Relaxed point defects in SrSn2O3 (Pcca)

Each is one defect in a periodic cell, named by the atoms that it adds and removes. Nearby atoms may have rearranged, and its site needn't be the most stable one. Unless it was free, the lattice is the bulk crystal's, which may come from another functional.

Bi in place of one Sn atom (BiO24Sn15Sr8, charge -2, atomic moments summing to 0.7 μB), loosely relaxed in r2SCAN+rVV10:
48
Lattice="5.6861 9.6402 0 5.6861 -9.6402 0 5.6861 0 -9.831" pbc="T T T"
O 14.539 1.85 -9.534
O 8.988 1.77 -9.41
O 10.972 -1.313 -9.296
O 10.948 8.377 -9.248
Sn 9.266 -2.566 -9.131
Sn 14.997 -2.593 -9.026
Sn 10.612 2.918 -8.81
Sn 10.499 -6.692 -8.746
Sr 12.897 0.248 -8.636
Sr 7.21 0.391 -8.353
O 8.46 -1.621 -7.448
O 14.108 -1.585 -7.364
O 5.364 1.591 -7.356
O 11.345 1.591 -7.312
Bi 7.004 3.965 -6.417
Sr 10.122 -0.285 -6.189
Sr 4.377 -0.139 -6.069
Sn 7.805 -2.964 -5.945
Sn 7.753 6.729 -5.902
O 8.235 1.043 -5.572
Sn 12.127 2.625 -5.624
O 8.117 -8.272 -5.423
O 6.097 -1.885 -5.361
O 11.82 -1.846 -5.252
O 8.959 -1.874 -4.52
O 8.93 7.688 -4.487
O 10.977 1.319 -4.383
Sn 9.096 2.48 -4.404
Sn 9.442 -7.132 -4.056
Sn 4.971 -3.02 -3.929
Sn 10.608 -2.948 -3.822
Sr 7.12 -0.188 -3.775
O 4.869 0.819 -3.837
Sr 12.931 -0.174 -3.648
O 8.384 1.571 -2.596
O 5.643 -1.727 -2.394
O 11.293 -1.515 -2.383
O 2.587 1.7 -2.432
Sr 4.351 0.248 -1.364
Sr 10.063 0.319 -1.253
Sn 7.702 2.939 -1.125
Sn 7.751 -6.656 -0.881
Sn 6.458 -2.649 -0.713
Sn 6.425 7.124 -0.719
O 8.146 -1.356 -0.522
O 2.408 -1.246 -0.537
O 6.078 1.799 -0.445
O 6.084 -7.761 -0.319

Bi in place of one Sn atom (BiO48Sn31Sr16, charge +1), loosely relaxed in r2SCAN+rVV10:
96
Lattice="0 9.6402 -9.831 0 9.6402 9.831 11.3722 9.6402 0" pbc="T T T"
O 0.031 11.277 -7.358
O 8.531 17.691 -7.38
Sr 9.94 19.266 -6.147
Sn 6.459 12.426 -5.812
Bi 0.774 12.492 -5.788
Sn 7.774 16.492 -5.808
O 0.413 8.098 -5.394
O 2.444 11.272 -5.401
O 6.097 17.695 -5.399
O 8.139 20.865 -5.382
O 3.256 8.073 -4.438
O 5.282 11.226 -4.418
O 8.94 17.714 -4.442
O 10.997 20.933 -4.433
Sn 3.671 12.449 -3.963
Sn 9.297 12.421 -4.031
Sn 4.934 16.48 -4.039
Sn 10.616 16.506 -4.036
Sn 9.223 22.093 -4.012
Sr 1.45 9.611 -3.654
Sr 7.103 19.268 -3.685
O 5.688 8.048 -2.464
O 2.872 11.235 -2.46
O 8.53 11.231 -2.457
O 5.671 17.68 -2.464
O 11.363 17.699 -2.458
O 8.539 20.882 -2.461
Sr 4.274 9.628 -1.212
Sr 4.268 19.276 -1.218
Sr 9.944 19.276 -1.205
Sn 2.103 2.787 -0.893
Sn 0.744 6.852 -0.89
Sn 6.442 6.851 -0.894
Sn 2.093 12.421 -0.872
Sn 7.769 12.426 -0.896
Sn 0.752 16.488 -0.897
Sn 6.43 16.488 -0.887
Sn 7.774 22.068 -0.865
O 0.399 1.599 -0.48
O 2.428 8.054 -0.497
O 8.121 8.058 -0.494
O 0.419 11.211 -0.49
O 6.101 11.22 -0.491
O 2.428 17.698 -0.494
O 8.112 17.694 -0.49
O 6.1 20.856 -0.482
O 5.275 8.051 0.486
O 3.256 11.213 0.488
O 8.958 11.227 0.487
O 5.27 17.697 0.486
O 10.955 17.694 0.484
O 3.249 20.86 0.49
O 8.938 20.86 0.491
O 10.96 27.342 0.474
Sn 10.607 12.452 0.833
Sn 3.596 6.839 0.865
Sn 4.936 12.419 0.89
Sn 3.591 16.493 0.884
Sn 9.274 16.488 0.882
Sn 4.936 22.06 0.89
Sn 10.625 22.062 0.888
Sn 9.284 26.131 0.878
Sr 1.421 9.627 1.221
Sr 7.111 9.632 1.208
Sr 1.421 19.265 1.195
Sr 7.107 19.268 1.221
O 2.836 8.02 2.449
O 0.005 11.223 2.454
O 5.694 11.215 2.457
O 2.84 17.7 2.456
O 8.526 17.68 2.457
O 5.694 20.865 2.461
Sr 4.262 9.62 3.68
Sr 4.284 19.27 3.686
Sr 9.95 19.276 3.684
Sn 2.075 6.842 4.01
Sn 0.762 12.414 4.03
Sn 6.431 12.411 4.027
Sn 2.076 16.506 4.026
Sn 7.773 16.489 4.028
O 0.413 8.053 4.414
O 2.441 11.205 4.429
O 6.099 17.704 4.425
O 8.123 20.857 4.429
O 3.24 8.018 5.37
O 5.279 11.198 5.392
O 8.946 17.69 5.399
O 10.966 20.846 5.398
Sn 3.603 12.412 5.796
Sn 4.931 16.495 5.798
Sn 10.623 16.495 5.786
Sr 1.428 9.629 6.127
Sr 7.121 19.272 6.138
O 2.842 11.221 7.374
O 11.369 17.681 7.358
Sr 9.949 19.271 8.593

Bi in place of one Sn atom (BiO48Sn31Sr16, atomic moments summing to 0.7 μB), relaxed in r2SCAN+rVV10:
96
Lattice="0 9.6402 -9.831 0 9.6402 9.831 11.3722 9.6402 0" pbc="T T T"
Sr 1.427 9.669 -8.623
O 8.543 17.66 -7.389
O 11.327 20.863 -7.31
Bi 1.106 12.669 -6.173
Sr 10.018 19.147 -6.052
Sn 7.756 16.388 -5.883
Sn 6.43 12.394 -5.775
O 2.444 11.149 -5.455
O 0.452 7.908 -5.402
O 6.089 17.599 -5.405
O 8.137 20.727 -5.434
O 3.289 7.971 -4.49
O 8.929 17.477 -4.47
O 3.217 17.599 -4.49
O 5.261 11.157 -4.405
Sn 9.282 12.394 -4.059
Sn 3.604 12.356 -4.028
Sn 4.911 16.435 -4.024
Sn 10.654 16.352 -4.018
Sn 9.434 21.825 -4.032
O 10.647 20.211 -3.905
Sr 1.434 9.524 -3.697
Sr 7.175 19.159 -3.707
O 0.019 7.918 -2.454
O 5.684 8.043 -2.46
O 2.838 11.195 -2.483
O 8.5 11.226 -2.477
O 5.617 17.69 -2.483
O 8.308 20.947 -2.455
Sr 10.017 19.4 -1.431
Sr 4.293 9.657 -1.216
Sr 9.963 9.688 -1.231
Sr 4.301 19.381 -1.247
Sn 2.07 2.833 -0.898
Sn 6.452 6.886 -0.866
Sn 2.113 12.444 -0.913
Sn 7.741 12.451 -0.93
Sn 0.769 16.543 -0.906
Sn 6.437 16.56 -0.9
Sn 7.731 22.171 -0.898
Sn 0.752 6.854 -0.825
O 8.101 17.82 -0.602
O 2.446 8.081 -0.504
O 8.128 8.113 -0.501
O 6.096 11.247 -0.459
O 0.436 11.279 -0.485
O 2.43 17.792 -0.542
O 0.369 1.67 -0.431
O 6.04 21.003 -0.429
O 10.944 17.806 0.431
O 8.962 20.935 0.411
O 5.288 8.099 0.505
O 3.261 11.246 0.47
O 8.921 11.274 0.461
O 5.282 17.789 0.464
O 3.219 20.908 0.48
O 10.977 27.386 0.467
Sn 3.607 16.554 0.8
Sn 9.261 16.605 0.763
Sn 9.303 26.156 0.844
Sn 3.608 6.867 0.853
Sn 4.933 12.432 0.937
Sn 10.559 12.456 0.924
Sn 10.628 22.103 0.881
Sn 4.876 22.122 0.966
Sr 7.151 19.387 1.148
Sr 1.422 9.674 1.196
Sr 7.145 9.668 1.257
O 2.801 8.02 2.437
O 2.834 17.685 2.408
O 8.5 17.733 2.385
O 5.676 11.211 2.487
O 5.672 20.866 2.48
O 11.366 20.878 2.454
Sr 4.285 9.569 3.68
Sr 4.318 19.19 3.658
Sr 9.959 19.26 3.655
Sn 7.785 16.478 3.93
Sn 2.043 6.817 3.974
Sn 0.764 12.394 4.04
Sn 2.141 16.409 3.961
Sn 6.485 12.332 4.101
O 0.394 8.022 4.41
O 2.44 11.162 4.41
O 6.114 17.644 4.422
O 8.111 20.822 4.411
O 8.934 17.664 5.335
O 5.271 11.102 5.433
O 10.958 20.813 5.4
Sn 3.616 12.37 5.77
Sn 4.966 16.442 5.81
Sn 10.594 16.477 5.797
Sr 1.437 9.595 6.115
Sr 7.133 19.225 6.121
O 2.784 11.243 7.365
O 11.334 17.705 7.352

Bi in place of one Sn atom (BiO24Sn15Sr8, charge +1), loosely relaxed in HSE06:
48
Lattice="5.6861 9.6402 0 5.6861 -9.6402 0 5.6861 0 -9.831" pbc="T T T"
O 10.949 -1.606 -9.352
O 14.635 1.613 -9.359
O 10.945 8.035 -9.354
O 8.93 1.604 -9.346
Sn 10.605 -6.828 -8.989
Sn 9.264 6.84 -8.955
Sn 9.265 -2.789 -8.935
Sn 10.626 2.781 -8.937
Sr 7.1 -0.021 -8.648
Sr 12.791 -0.012 -8.645
O 8.514 -1.574 -7.375
O 14.202 -1.596 -7.378
O 5.708 1.624 -7.359
O 11.379 1.566 -7.377
Sr 4.25 -0.03 -6.13
Sr 9.967 -0.026 -6.136
Sn 7.764 -2.777 -5.815
Bi 6.444 2.823 -5.795
Sn 12.125 2.772 -5.829
Sn 7.758 6.854 -5.827
O 8.128 -8.05 -5.38
O 6.091 -1.576 -5.384
O 11.778 -1.604 -5.395
O 8.12 1.641 -5.4
O 8.925 8.017 -4.47
O 8.939 -1.598 -4.442
O 10.961 1.592 -4.439
O 5.302 1.662 -4.444
Sn 9.213 -6.841 -4.009
Sn 4.932 -2.789 -4.028
Sn 10.614 -2.784 -4.026
Sn 9.343 2.79 -3.966
Sr 7.13 -0.045 -3.679
Sr 12.792 -0.024 -3.703
O 5.663 -1.579 -2.462
O 11.36 -1.597 -2.461
O 2.845 1.585 -2.462
O 8.543 1.576 -2.465
Sr 4.254 -0.01 -1.184
Sr 9.947 -0.021 -1.202
Sn 7.787 -6.847 -0.882
Sn 6.416 -2.792 -0.897
Sn 7.764 2.786 -0.902
Sn 6.424 6.838 -0.891
O 6.085 -8.021 -0.47
O 2.415 -1.606 -0.477
O 8.104 -1.606 -0.491
O 6.097 1.596 -0.484

Bi in place of one Sn atom (BiO24Sn15Sr8, atomic moments summing to 0.7 μB), loosely relaxed in HSE06:
48
Lattice="5.6861 9.6402 0 5.6861 -9.6402 0 5.6861 0 -9.831" pbc="T T T"
O 10.936 -1.433 -9.356
O 8.938 1.693 -9.388
O 14.586 1.716 -9.379
O 10.958 8.165 -9.333
Sn 9.257 -2.648 -9.058
Sn 14.969 -2.71 -8.987
Sn 10.6 2.838 -8.862
Sn 10.53 -6.782 -8.834
Sr 7.142 0.114 -8.656
Sr 12.816 0.094 -8.614
O 8.479 -1.554 -7.428
O 14.171 -1.607 -7.371
O 5.621 1.58 -7.275
O 11.348 1.586 -7.324
Sr 10.002 -0.105 -6.138
Bi 6.771 3.008 -6.146
Sr 4.32 -0.145 -6.027
Sn 7.795 -2.862 -5.904
Sn 7.737 6.767 -5.876
Sn 12.157 2.702 -5.721
O 8.114 -8.18 -5.412
O 6.101 -1.775 -5.365
O 11.781 -1.699 -5.371
O 8.126 1.515 -5.447
O 8.936 -1.698 -4.509
O 8.915 7.79 -4.471
O 10.944 1.486 -4.381
Sn 9.398 -7.102 -4.009
Sn 4.958 -2.942 -3.97
Sn 10.599 -2.834 -3.978
Sn 9.294 2.694 -4.035
O 4.928 0.934 -3.886
Sr 7.094 -0.118 -3.714
Sr 12.865 -0.118 -3.696
O 11.302 -1.559 -2.45
O 8.479 1.576 -2.48
O 5.68 -1.7 -2.428
O 2.599 1.672 -2.419
Sr 4.331 0.165 -1.379
Sr 9.979 0.109 -1.197
Sn 7.738 2.861 -0.951
Sn 7.732 -6.727 -0.87
Sn 6.419 6.951 -0.864
Sn 6.426 -2.726 -0.785
O 2.401 -1.439 -0.567
O 8.119 -1.49 -0.488
O 6.025 -7.86 -0.361
O 6.091 1.714 -0.433

Bi in place of one Sn atom (BiO24Sn15Sr8, charge -1), loosely relaxed in HSE06:
48
Lattice="5.6861 9.6402 0 5.6861 -9.6402 0 5.6861 0 -9.831" pbc="T T T"
O 10.948 -1.442 -9.365
O 8.969 1.642 -9.423
O 14.586 1.716 -9.379
O 10.957 8.186 -9.323
Sn 9.261 -2.648 -9.062
Sn 9.287 6.937 -8.977
Sn 10.547 -6.797 -8.768
Sn 10.565 2.835 -8.844
Sr 12.821 0.107 -8.627
Sr 7.149 0.157 -8.608
O 8.496 -1.562 -7.427
O 14.153 -1.611 -7.362
O 5.579 1.546 -7.275
O 11.349 1.579 -7.323
Bi 6.946 3.101 -6.325
Sr 10.01 -0.11 -6.124
Sr 4.3 -0.111 -6.023
Sn 7.799 -2.851 -5.896
Sn 7.73 6.718 -5.878
Sn 12.138 2.7 -5.706
O 8.169 1.43 -5.464
O 8.095 -8.176 -5.423
O 6.096 -1.762 -5.383
O 11.78 -1.736 -5.351
O 8.929 -1.701 -4.496
O 8.904 7.757 -4.476
O 10.948 1.48 -4.37
Sn 9.24 2.67 -4.108
Sn 9.398 -7.092 -3.996
Sn 4.969 -2.929 -3.981
Sn 10.588 -2.848 -3.943
Sr 7.067 -0.058 -3.753
O 4.847 0.886 -3.841
Sr 12.885 -0.111 -3.701
O 8.469 1.59 -2.49
O 5.697 -1.697 -2.435
O 11.313 -1.54 -2.439
O 2.557 1.673 -2.4
Sr 4.322 0.173 -1.389
Sr 9.986 0.14 -1.201
Sn 7.739 2.858 -0.945
Sn 7.728 -6.729 -0.835
Sn 6.445 -2.728 -0.798
Sn 6.418 6.975 -0.844
O 2.406 -1.432 -0.555
O 8.128 -1.489 -0.483
O 6.089 1.719 -0.43
O 6.021 -7.857 -0.345

Bi in place of one Sn atom (BiO24Sn15Sr8, charge -2, atomic moments summing to 0.7 μB), relaxed in HSE06:
48
Lattice="5.6861 9.6402 0 5.6861 -9.6402 0 5.6861 0 -9.831" pbc="T T T"
O 14.548 1.864 -9.549
O 8.983 1.798 -9.421
O 10.96 -1.321 -9.312
O 10.933 8.342 -9.268
Sn 9.252 -2.559 -9.122
Sn 14.981 -2.611 -9.023
Sn 10.608 2.924 -8.808
Sn 10.518 -6.719 -8.724
Sr 12.9 0.256 -8.652
Sr 7.214 0.403 -8.366
O 8.467 -1.622 -7.435
O 14.11 -1.594 -7.358
O 5.334 1.518 -7.39
O 11.352 1.592 -7.324
Bi 7.045 4.03 -6.394
Sr 10.115 -0.277 -6.163
Sr 4.369 -0.141 -6.056
Sn 7.807 -2.971 -5.944
Sn 7.75 6.752 -5.898
Sn 12.125 2.628 -5.639
O 8.25 1.039 -5.55
O 8.106 -8.265 -5.416
O 6.1 -1.904 -5.352
O 11.827 -1.844 -5.239
O 8.967 -1.906 -4.522
O 8.931 7.667 -4.491
O 10.98 1.35 -4.395
Sn 9.091 2.484 -4.411
Sn 9.426 -7.133 -4.059
Sn 4.983 -3.025 -3.928
Sn 10.622 -2.956 -3.822
Sr 7.117 -0.184 -3.782
O 4.873 0.841 -3.843
Sr 12.923 -0.156 -3.648
O 8.396 1.58 -2.6
O 5.653 -1.74 -2.396
O 11.304 -1.516 -2.387
O 2.586 1.71 -2.431
Sr 4.352 0.26 -1.367
Sr 10.067 0.315 -1.24
Sn 7.706 2.937 -1.128
Sn 7.746 -6.644 -0.889
Sn 6.443 -2.657 -0.709
Sn 6.423 7.121 -0.727
O 8.132 -1.38 -0.496
O 2.404 -1.256 -0.531
O 6.076 1.822 -0.44
O 6.088 -7.75 -0.326

Bi in place of one Sn atom (BiO24Sn15Sr8, charge -3), loosely relaxed in HSE06:
48
Lattice="5.6861 9.6402 0 5.6861 -9.6402 0 5.6861 0 -9.831" pbc="T T T"
O 14.505 1.791 -9.576
O 8.972 1.771 -9.39
O 10.968 -1.338 -9.337
O 10.946 8.318 -9.269
Sn 9.276 -2.577 -9.091
Sn 14.983 -2.629 -8.987
Sn 10.471 -6.722 -8.793
Sn 10.598 2.906 -8.79
Sr 12.881 0.221 -8.667
Sr 7.188 0.399 -8.357
O 5.283 1.518 -7.453
O 8.474 -1.609 -7.428
O 14.151 -1.524 -7.361
O 11.369 1.585 -7.313
Bi 6.924 4.261 -6.534
Sr 10.121 -0.26 -6.134
Sr 4.369 -0.096 -6.043
Sn 7.812 -2.969 -5.95
Sn 7.742 6.798 -5.924
Sn 12.122 2.618 -5.603
O 8.274 1.048 -5.517
O 8.142 -8.227 -5.375
O 6.104 -1.888 -5.375
O 11.85 -1.766 -5.203
O 8.978 -1.929 -4.524
O 8.938 7.733 -4.493
O 11.033 1.306 -4.384
Sn 9.085 2.523 -4.379
Sn 9.455 -7.102 -4.026
Sn 4.954 -3.008 -3.964
Sn 10.67 -2.971 -3.858
Sr 7.126 -0.193 -3.793
O 4.906 0.874 -3.827
Sr 12.93 -0.139 -3.619
O 8.355 1.513 -2.575
O 5.65 -1.751 -2.413
O 11.324 -1.543 -2.375
O 2.622 1.73 -2.406
Sr 4.353 0.238 -1.365
Sr 10.051 0.27 -1.245
Sn 7.686 2.886 -1.141
Sn 7.742 -6.654 -0.854
Sn 6.439 -2.7 -0.726
Sn 6.435 7.099 -0.719
O 8.13 -1.434 -0.494
O 2.419 -1.283 -0.52
O 6.092 -7.798 -0.366
O 6.038 1.801 -0.43

Ti in place of one Sn atom (O24Sn15Sr8Ti, charge +2), loosely relaxed in r2SCAN+rVV10:
48
Lattice="5.6861 9.6402 0 5.6861 -9.6402 0 5.6861 0 -9.831" pbc="T T T"
O 8.948 1.862 -9.442
O 14.653 1.895 -9.405
O 10.92 -1.324 -9.245
O 10.897 8.37 -9.221
Sn 9.223 -2.599 -9.055
Sn 14.919 -2.622 -9.142
Sn 10.586 -6.558 -8.873
Sn 10.632 2.972 -8.857
Sr 12.882 0.226 -8.628
Sr 7.209 0.26 -8.619
O 14.067 -1.65 -7.466
O 8.406 -1.55 -7.417
O 11.302 1.617 -7.338
O 5.723 1.752 -7.154
Sr 4.348 -0.34 -6.245
Sr 10.095 -0.252 -6.199
Sn 7.764 -2.914 -5.914
Sn 7.699 6.682 -5.942
Sn 12.142 2.665 -5.748
Ti 6.479 2.176 -5.592
O 8.168 -8.266 -5.477
O 8.019 1.283 -5.504
O 6.113 -1.796 -5.252
O 11.796 -1.782 -5.303
O 8.93 7.811 -4.58
O 8.977 -1.795 -4.516
O 5.435 1.309 -4.419
O 10.899 1.474 -4.408
Sn 9.287 -6.973 -4.226
Sn 9.252 2.696 -4.119
Sn 4.882 -2.958 -3.918
Sn 10.625 -2.899 -3.871
Sr 12.905 -0.194 -3.684
Sr 7.291 -0.398 -3.465
O 2.828 1.685 -2.578
O 8.468 1.628 -2.537
O 5.512 -1.652 -2.373
O 11.284 -1.524 -2.385
Sr 4.329 0.22 -1.214
Sr 10.063 0.278 -1.198
Sn 7.811 -6.625 -1.013
Sn 7.746 2.977 -1.01
Sn 6.366 -2.644 -0.713
Sn 6.392 7.064 -0.731
O 8.058 -1.317 -0.637
O 2.387 -1.291 -0.537
O 6.106 -7.706 -0.358
O 6.115 1.821 -0.44

Ti in place of one Sn atom (O24Sn15Sr8Ti), loosely relaxed in r2SCAN+rVV10:
48
Lattice="5.6861 9.6402 0 5.6861 -9.6402 0 5.6861 0 -9.831" pbc="T T T"
O 8.947 1.794 -9.422
O 14.641 1.832 -9.401
O 10.948 -1.359 -9.278
O 10.931 8.299 -9.271
Sn 14.933 -2.634 -9.101
Sn 9.259 -2.612 -9.02
Sn 10.611 -6.617 -8.887
Sn 10.614 2.934 -8.854
Sr 7.173 0.221 -8.612
Sr 12.869 0.215 -8.61
O 14.093 -1.614 -7.458
O 8.45 -1.526 -7.405
O 11.304 1.623 -7.33
O 5.619 1.695 -7.298
Sr 4.305 -0.262 -6.198
Sr 10.047 -0.151 -6.131
Sn 7.782 -2.886 -5.901
Sn 7.739 6.701 -5.912
Ti 6.397 2.038 -5.655
Sn 12.113 2.703 -5.693
O 8.138 -8.22 -5.495
O 8.107 1.403 -5.421
O 6.111 -1.773 -5.299
O 11.793 -1.761 -5.328
O 8.967 -1.757 -4.493
O 8.936 7.858 -4.523
O 5.304 1.286 -4.397
O 10.935 1.459 -4.377
Sn 9.274 -6.869 -4.208
Sn 9.243 2.773 -4.085
Sn 4.915 -2.925 -3.929
Sn 10.629 -2.889 -3.898
Sr 12.891 -0.122 -3.706
Sr 7.257 -0.285 -3.549
O 8.458 1.618 -2.5
O 2.83 1.66 -2.545
O 5.57 -1.606 -2.393
O 11.325 -1.524 -2.407
Sr 4.329 0.205 -1.243
Sr 10.05 0.247 -1.223
Sn 7.797 -6.686 -1.009
Sn 7.754 2.944 -0.993
Sn 6.403 -2.645 -0.76
Sn 6.422 7.031 -0.781
O 8.091 -1.344 -0.603
O 2.417 -1.347 -0.524
O 6.119 -7.812 -0.412
O 6.101 1.786 -0.429

Ti in place of one Sn atom (O24Sn15Sr8Ti, charge +1, atomic moments summing to 0.7 μB), relaxed in r2SCAN+rVV10:
48
Lattice="5.6861 9.6402 0 5.6861 -9.6402 0 5.6861 0 -9.831" pbc="T T T"
O 8.948 1.842 -9.435
O 14.647 1.865 -9.408
O 10.93 -1.326 -9.258
O 10.914 8.342 -9.246
Sn 14.926 -2.619 -9.122
Sn 9.236 -2.594 -9.048
Sn 10.601 -6.597 -8.867
Sn 10.625 2.959 -8.85
Sr 12.878 0.231 -8.621
Sr 7.191 0.253 -8.62
O 14.082 -1.621 -7.464
O 8.418 -1.537 -7.418
O 11.298 1.613 -7.335
O 5.658 1.726 -7.253
Sr 4.324 -0.285 -6.215
Sr 10.07 -0.214 -6.166
Sn 7.759 -2.897 -5.919
Sn 7.723 6.692 -5.935
Sn 12.125 2.658 -5.719
Ti 6.445 2.097 -5.635
O 8.147 -8.263 -5.476
O 8.088 1.332 -5.457
O 6.115 -1.763 -5.277
O 11.792 -1.786 -5.314
O 8.935 7.833 -4.558
O 8.966 -1.797 -4.508
O 5.351 1.327 -4.382
O 10.94 1.419 -4.39
Sn 9.272 -6.953 -4.199
Sn 9.289 2.706 -4.103
Sn 4.903 -2.929 -3.922
Sn 10.625 -2.904 -3.886
Sr 12.895 -0.182 -3.685
Sr 7.285 -0.334 -3.506
O 2.802 1.663 -2.552
O 8.467 1.626 -2.516
O 5.546 -1.617 -2.38
O 11.291 -1.538 -2.393
Sr 4.333 0.225 -1.233
Sr 10.063 0.267 -1.215
Sn 7.799 -6.649 -1.01
Sn 7.754 2.965 -1.005
Sn 6.407 7.052 -0.75
Sn 6.382 -2.63 -0.731
O 8.076 -1.32 -0.62
O 2.399 -1.306 -0.54
O 6.11 -7.75 -0.392
O 6.108 1.816 -0.434

Ti in place of one Sn atom (O24Sn15Sr8Ti, charge +2), loosely relaxed in HSE06:
48
Lattice="5.6861 9.6402 0 5.6861 -9.6402 0 5.6861 0 -9.831" pbc="T T T"
O 8.953 1.865 -9.449
O 14.653 1.903 -9.418
O 10.911 -1.345 -9.264
O 10.895 8.349 -9.239
Sn 14.913 -2.622 -9.132
Sn 9.215 -2.602 -9.047
Sn 10.584 -6.563 -8.888
Sn 10.634 2.966 -8.857
Sr 12.873 0.219 -8.645
Sr 7.209 0.254 -8.626
O 14.078 -1.646 -7.456
O 8.418 -1.549 -7.411
O 11.309 1.611 -7.343
O 5.734 1.752 -7.151
Sr 4.346 -0.344 -6.216
Sr 10.086 -0.245 -6.182
Sn 7.771 -2.914 -5.914
Sn 7.703 6.694 -5.936
Sn 12.129 2.671 -5.762
Ti 6.476 2.172 -5.608
O 8.155 -8.247 -5.457
O 8.008 1.315 -5.503
O 11.795 -1.784 -5.299
O 6.115 -1.815 -5.249
O 8.932 7.799 -4.576
O 8.978 -1.805 -4.518
O 5.439 1.347 -4.436
O 10.897 1.499 -4.422
Sn 9.259 -6.964 -4.21
Sn 9.259 2.698 -4.102
Sn 4.888 -2.962 -3.917
Sn 10.631 -2.895 -3.873
Sr 12.904 -0.196 -3.692
Sr 7.292 -0.394 -3.492
O 2.829 1.683 -2.57
O 8.482 1.628 -2.531
O 5.529 -1.649 -2.384
O 11.292 -1.521 -2.391
Sr 4.331 0.215 -1.205
Sr 10.063 0.269 -1.185
Sn 7.815 -6.629 -1.003
Sn 7.746 2.977 -1.01
Sn 6.36 -2.646 -0.724
Sn 6.389 7.062 -0.745
O 8.052 -1.335 -0.621
O 2.383 -1.308 -0.522
O 6.108 -7.702 -0.354
O 6.117 1.833 -0.435

Ti in place of one Sn atom (O24Sn15Sr8Ti, charge +1, atomic moments summing to 0.7 μB), relaxed in HSE06:
48
Lattice="5.6861 9.6402 0 5.6861 -9.6402 0 5.6861 0 -9.831" pbc="T T T"
O 8.95 1.849 -9.437
O 14.646 1.867 -9.41
O 10.923 -1.35 -9.281
O 10.912 8.312 -9.269
Sn 14.92 -2.626 -9.112
Sn 9.231 -2.602 -9.04
Sn 10.6 -6.606 -8.87
Sn 10.628 2.954 -8.849
Sr 7.191 0.238 -8.644
Sr 12.87 0.219 -8.636
O 14.098 -1.621 -7.453
O 8.432 -1.533 -7.413
O 11.307 1.607 -7.34
O 5.657 1.713 -7.277
Sr 4.321 -0.283 -6.192
Sr 10.061 -0.2 -6.149
Sn 7.766 -2.892 -5.918
Sn 7.726 6.707 -5.928
Ti 6.44 2.095 -5.661
Sn 12.123 2.662 -5.734
O 8.14 -8.244 -5.456
O 8.103 1.388 -5.431
O 6.116 -1.772 -5.28
O 11.792 -1.783 -5.313
O 8.936 7.825 -4.555
O 8.967 -1.799 -4.509
O 5.332 1.376 -4.391
O 10.945 1.445 -4.398
Sn 9.25 -6.95 -4.174
Sn 9.303 2.71 -4.083
Sn 4.911 -2.927 -3.927
Sn 10.629 -2.897 -3.895
Sr 12.888 -0.178 -3.694
Sr 7.275 -0.323 -3.536
O 8.482 1.622 -2.507
O 2.801 1.656 -2.538
O 5.559 -1.609 -2.393
O 11.296 -1.539 -2.401
Sr 4.333 0.221 -1.217
Sr 10.058 0.256 -1.195
Sn 7.798 -6.654 -1.002
Sn 7.763 2.96 -0.998
Sn 6.399 7.039 -0.766
Sn 6.375 -2.636 -0.749
O 8.068 -1.345 -0.6
O 2.395 -1.334 -0.532
O 6.109 -7.745 -0.389
O 6.112 1.827 -0.427

Ti in place of one Sn atom (O24Sn15Sr8Ti), loosely relaxed in HSE06:
48
Lattice="5.6861 9.6402 0 5.6861 -9.6402 0 5.6861 0 -9.831" pbc="T T T"
O 8.951 1.811 -9.425
O 14.637 1.843 -9.412
O 10.938 -1.367 -9.296
O 10.926 8.284 -9.29
Sn 14.93 -2.635 -9.093
Sn 9.248 -2.607 -9.018
Sn 10.604 -6.614 -8.888
Sn 10.62 2.934 -8.848
Sr 7.172 0.225 -8.624
Sr 12.869 0.215 -8.618
O 14.109 -1.613 -7.45
O 8.457 -1.525 -7.401
O 11.309 1.618 -7.332
O 5.602 1.711 -7.331
Sr 4.317 -0.269 -6.178
Sr 10.037 -0.143 -6.115
Sn 7.792 -2.893 -5.908
Sn 7.739 6.708 -5.911
Ti 6.404 2.004 -5.684
Sn 12.109 2.692 -5.699
O 8.131 -8.21 -5.47
O 8.136 1.442 -5.398
O 6.113 -1.813 -5.294
O 11.792 -1.768 -5.325
O 8.966 -1.775 -4.497
O 8.939 7.843 -4.527
O 5.285 1.326 -4.399
O 10.945 1.465 -4.388
Sn 9.268 -6.888 -4.183
Sn 9.256 2.773 -4.081
Sn 4.913 -2.931 -3.921
Sn 10.637 -2.885 -3.906
Sr 12.888 -0.128 -3.714
Sr 7.249 -0.282 -3.583
O 8.465 1.619 -2.499
O 2.819 1.653 -2.529
O 5.581 -1.602 -2.399
O 11.323 -1.524 -2.413
Sr 4.332 0.212 -1.233
Sr 10.047 0.251 -1.211
Sn 7.797 -6.687 -1.002
Sn 7.761 2.943 -0.997
Sn 6.394 -2.641 -0.766
Sn 6.415 7.034 -0.79
O 8.085 -1.361 -0.579
O 2.409 -1.356 -0.515
O 6.117 -7.794 -0.409
O 6.105 1.803 -0.419
